Relaxed surfaces of Ba2Zr5N8 (Cm)

Miller indices refer to the conventional cell with roughly a = 15.6 Å, b = 3.3 Å, c = 11.4 Å, beta = 128.0°. A slab's termination, or an adsorbate's site, needn't be the most stable one. Unless it was free, the lattice is the bulk crystal's, which may come from another functional.

A (112) slab (10 Ba, 40 N and 25 Zr atoms), relaxed in r2SCAN with the first 17 atoms held:
75
Lattice="8.0809 0 0 -2.4087 11.9508 0 0 0 26.3539" pbc="T T F"
N -0.486 3.905 11.195
N 3.709 11.123 12.739
N 2.581 8.141 12.816
Ba 4.402 6.057 12.918
N 3.32 0.506 13.032
Zr 5.68 1.223 13.055
N -0.333 1.821 13.102
Zr 1.87 10.136 13.104
Zr 2.732 2.677 13.198
N 4.655 3.322 13.162
Zr 0.665 7.106 13.202
Zr -0.488 4.065 13.324
N 1.568 4.687 13.346
Ba -1.821 11.212 13.377
N -0.05 9.062 13.524
N -1.166 6.068 13.615
N 5.437 1.336 15.159
Ba 5.635 1.51 7.807
Ba -0.414 6.899 7.841
N 4.998 6.909 7.862
N 3.866 3.686 8.116
Zr 4.609 8.875 8.306
N -1.436 9.597 8.255
Zr 3.339 5.775 8.351
N 3.514 10.888 8.373
N 2.17 8.178 8.481
Zr 2.066 2.85 8.613
Zr 1.62 10.205 8.605
N 2.922 0.293 8.707
N 0.15 1.711 8.667
N 1.292 4.772 8.661
Zr -1.495 11.667 8.676
Ba 5.135 3.882 10.437
N 3.28 5.935 10.409
N 4.433 8.944 10.365
N 5.417 1.175 10.723
Zr 1.262 4.997 10.725
Zr 2.541 7.934 10.656
N 1.658 10.299 10.699
Zr 3.949 10.991 10.652
N -2.01 11.628 10.678
Zr 3.45 0.551 10.792
N 2.211 2.559 10.837
Zr 0.074 1.919 10.863
Ba -1.119 8.892 10.888
N 0.614 6.908 11.1
N 1.917 10.293 15.273
Ba 3.765 8.422 15.366
N 2.663 2.669 15.494
Zr 5.035 3.353 15.532
Zr 2.043 4.86 15.544
Zr 3.655 0.276 15.607
N 7.083 3.988 15.561
N 4.078 5.502 15.612
Zr -1.216 6.186 15.706
N 0.926 6.836 15.665
Zr 0.015 9.29 15.653
Ba -0.164 1.418 15.814
N -0.765 11.24 15.929
N 6.258 8.217 15.98
N 3.544 0.492 17.676
Zr 2.779 2.486 17.68
N 4.701 3.506 17.66
N 1.952 4.851 17.658
Zr 4.237 5.59 17.7
Zr 1.359 7.016 17.743
N 6.277 6.152 17.939
N 3.249 7.569 17.919
N 0.236 8.863 17.929
Zr 6.278 8.362 18.014
Zr -0.901 11.519 17.983
N 0.975 1.573 18.202
N 5.546 10.238 18.433
Ba 2.899 10.36 18.423
Ba 7.303 3.738 18.496

A (010) slab (14 Ba, 56 N and 35 Zr atoms), relaxed in r2SCAN with the first 45 atoms held:
105
Lattice="11.4457 0 0 1.5143 12.3116 0 0 0 25.7491" pbc="T T F"
N 3.412 1.884 11.216
N 9.533 2.103 11.216
Zr 7.503 2.981 11.216
Zr 1.762 3.269 11.216
N 5.512 3.779 11.216
N 11.29 4.82 11.216
Ba 4.254 6.064 11.216
Ba 8.636 6.265 11.216
N 1.42 7.497 11.216
N 7.279 8.519 11.216
Zr 11.197 8.85 11.216
Zr 5.337 9.367 11.216
N 3.264 10.216 11.216
N 8.965 10.907 11.216
Zr 7.339 12.119 11.216
Ba 2.156 0.109 12.875
N 6.386 1.341 12.875
N 0.799 2.363 12.875
Zr 4.717 2.695 12.875
Zr 10.303 3.211 12.875
N 8.23 4.06 12.875
N 2.485 4.751 12.875
Zr 0.859 5.963 12.875
N 9.892 8.04 12.875
N 4.567 8.259 12.875
Zr 2.537 9.137 12.875
Zr 8.242 9.425 12.875
N 11.992 9.935 12.875
N 6.325 10.976 12.875
Ba 10.734 12.219 12.875
N 3.412 1.884 14.533
N 9.533 2.103 14.533
Zr 7.503 2.981 14.533
Zr 1.762 3.269 14.533
N 5.512 3.779 14.533
N 11.29 4.82 14.533
Ba 4.254 6.064 14.533
Ba 8.636 6.265 14.533
N 1.42 7.497 14.533
N 7.279 8.519 14.533
Zr 11.197 8.85 14.533
Zr 5.337 9.367 14.533
N 3.264 10.216 14.533
N 8.965 10.907 14.533
Zr 7.339 12.119 14.533
Ba 4.112 6.051 7.494
Ba 8.72 6.144 7.587
N 9.23 2.326 7.848
N 3.54 10.029 7.849
N 3.222 2.065 7.948
N 7.25 8.284 7.937
N 5.585 4.1 7.967
N 8.871 10.982 8.018
Zr 1.575 3.3 8.067
Zr 11.291 8.849 8.1
Zr 7.354 12.128 8.096
Zr 7.345 2.974 8.187
N 11.327 4.744 8.19
N 1.396 7.614 8.207
Zr 5.41 9.324 8.157
Ba 9.258 0.047 9.244
Ba 2.127 0.091 9.225
N 6.384 1.36 9.407
Zr 4.465 2.95 9.394
Zr 10.218 3.295 9.424
N 2.59 4.6 9.415
N 10.008 7.952 9.412
Zr 2.604 9.098 9.419
Zr 8.247 9.337 9.416
N 0.729 2.308 9.546
Zr 0.819 5.982 9.525
N 11.992 9.984 9.509
N 6.322 10.897 9.47
N 8.185 4.166 9.607
N 4.6 8.172 9.582
N 8.185 4.166 16.142
N 0.729 2.308 16.203
Zr 0.819 5.982 16.224
N 4.6 8.172 16.167
N 11.992 9.984 16.24
N 6.384 1.36 16.342
Zr 10.218 3.295 16.325
N 2.59 4.6 16.334
N 10.008 7.952 16.337
Zr 2.604 9.098 16.33
Zr 8.247 9.337 16.333
N 6.322 10.897 16.279
Zr 4.465 2.95 16.355
Ba 9.258 0.047 16.505
Ba 2.127 0.091 16.524
N 1.396 7.614 17.542
Zr 7.345 2.974 17.562
N 11.327 4.744 17.559
Zr 11.291 8.849 17.649
Zr 5.41 9.324 17.592
Zr 1.575 3.3 17.682
N 8.871 10.982 17.731
Zr 7.354 12.128 17.653
N 3.222 2.065 17.801
N 5.585 4.1 17.782
N 7.25 8.284 17.812
N 9.23 2.326 17.901
N 3.54 10.029 17.901
Ba 8.72 6.144 18.162
Ba 4.112 6.051 18.255

A (20-1) slab (4 Ba, 16 N and 10 Zr atoms), relaxed in r2SCAN with the first 12 atoms held:
30
Lattice="3.3164 0 0 1.6582 8.9378 0 0 0 29.4262" pbc="T T F"
Zr 3.316 8.834 11.684
N 3.316 1.218 11.957
N 3.316 5.142 13.066
Ba 1.658 2.956 13.333
Zr 1.658 6.688 13.643
N 3.316 8.01 13.636
N 1.658 6.445 15.783
N 1.658 3.618 15.855
Zr 3.316 4.941 16.095
Ba 3.316 8.578 16.205
N 3.316 1.454 17.524
Zr 1.658 2.724 17.805
N 3.316 3.084 8.064
Zr 1.658 4.332 8.385
Ba 1.658 7.889 8.406
N 3.316 5.858 8.724
N 1.658 0.754 9.631
Zr 3.316 2.087 9.924
N 1.658 3.91 10.448
Zr 3.316 5.53 10.951
N 1.658 7.053 11.255
N 3.316 4.651 18.267
Zr 1.658 6.063 18.851
N 3.316 7.69 19.159
Zr 3.316 0.589 19.59
N 1.658 1.936 19.897
N 1.658 5.756 20.838
Ba 3.316 3.648 21.185
Zr 3.316 7.363 21.266
N 1.658 8.583 21.502

A (111) slab (8 Ba, 32 N and 20 Zr atoms), relaxed in r2SCAN with the first 24 atoms held:
60
Lattice="8.0809 0 0 -1.7281 10.0819 0 0 0 26.9093" pbc="T T F"
Ba -0.46 5.465 11.409
N 2.272 6.757 11.372
Zr 4.632 7.447 11.567
N 6.701 8.016 11.756
Zr 1.685 8.824 12.055
N 3.607 9.459 12.174
Zr 0.192 0.059 12.51
Ba 5.082 2.09 12.594
N 2.249 0.658 12.681
N 3.262 4.138 12.995
Zr 1.346 3.04 13.122
N 7.595 1.934 13.273
N 4.39 7.051 13.636
Zr 2.551 6.005 13.754
N 0.63 4.862 13.904
N 1.592 8.276 14.24
Ba -1.14 6.985 14.277
Zr 3.952 8.966 14.435
N 6.02 9.536 14.624
Zr 2.732 0.262 14.923
N 4.655 0.897 15.042
Zr 7.593 1.579 15.378
N 1.568 2.177 15.549
Ba 4.402 3.61 15.462
Ba 0.064 4.315 7.591
N 5.504 4.247 7.725
N 1.801 2.329 8.043
Zr 3.603 3.43 8.106
N 2.849 5.258 8.763
Zr 5.273 6.01 8.787
N -0.778 6.665 8.897
N 4.181 7.898 9.326
Ba 5.671 0.439 9.42
Zr 2.256 7.219 9.368
Zr -0.843 8.576 9.802
Zr 1.787 1.711 9.947
N 1.159 9.072 9.933
N 3.822 2.663 10.006
N 0.075 0.384 10.328
N 5.083 5.532 10.8
Zr 3.164 4.493 10.915
N 1.243 3.398 11.072
N 2.609 5.617 15.873
Zr 0.727 4.553 15.96
N 6.898 3.448 16.093
N 3.725 8.615 16.573
N -0.026 6.335 16.838
Zr 1.977 7.374 16.894
N 0.942 9.973 17.046
Zr 4.896 0.45 17.13
Ba 6.219 8.629 17.421
N 6.963 0.98 17.503
Zr 2.086 1.885 17.591
N 3.998 2.411 17.856
Zr 6.807 3.053 18.073
N 0.833 3.688 18.199
Zr 0.144 5.649 18.759
N 1.916 6.763 18.823
N 6.332 4.793 19.106
Ba 3.713 4.869 19.17
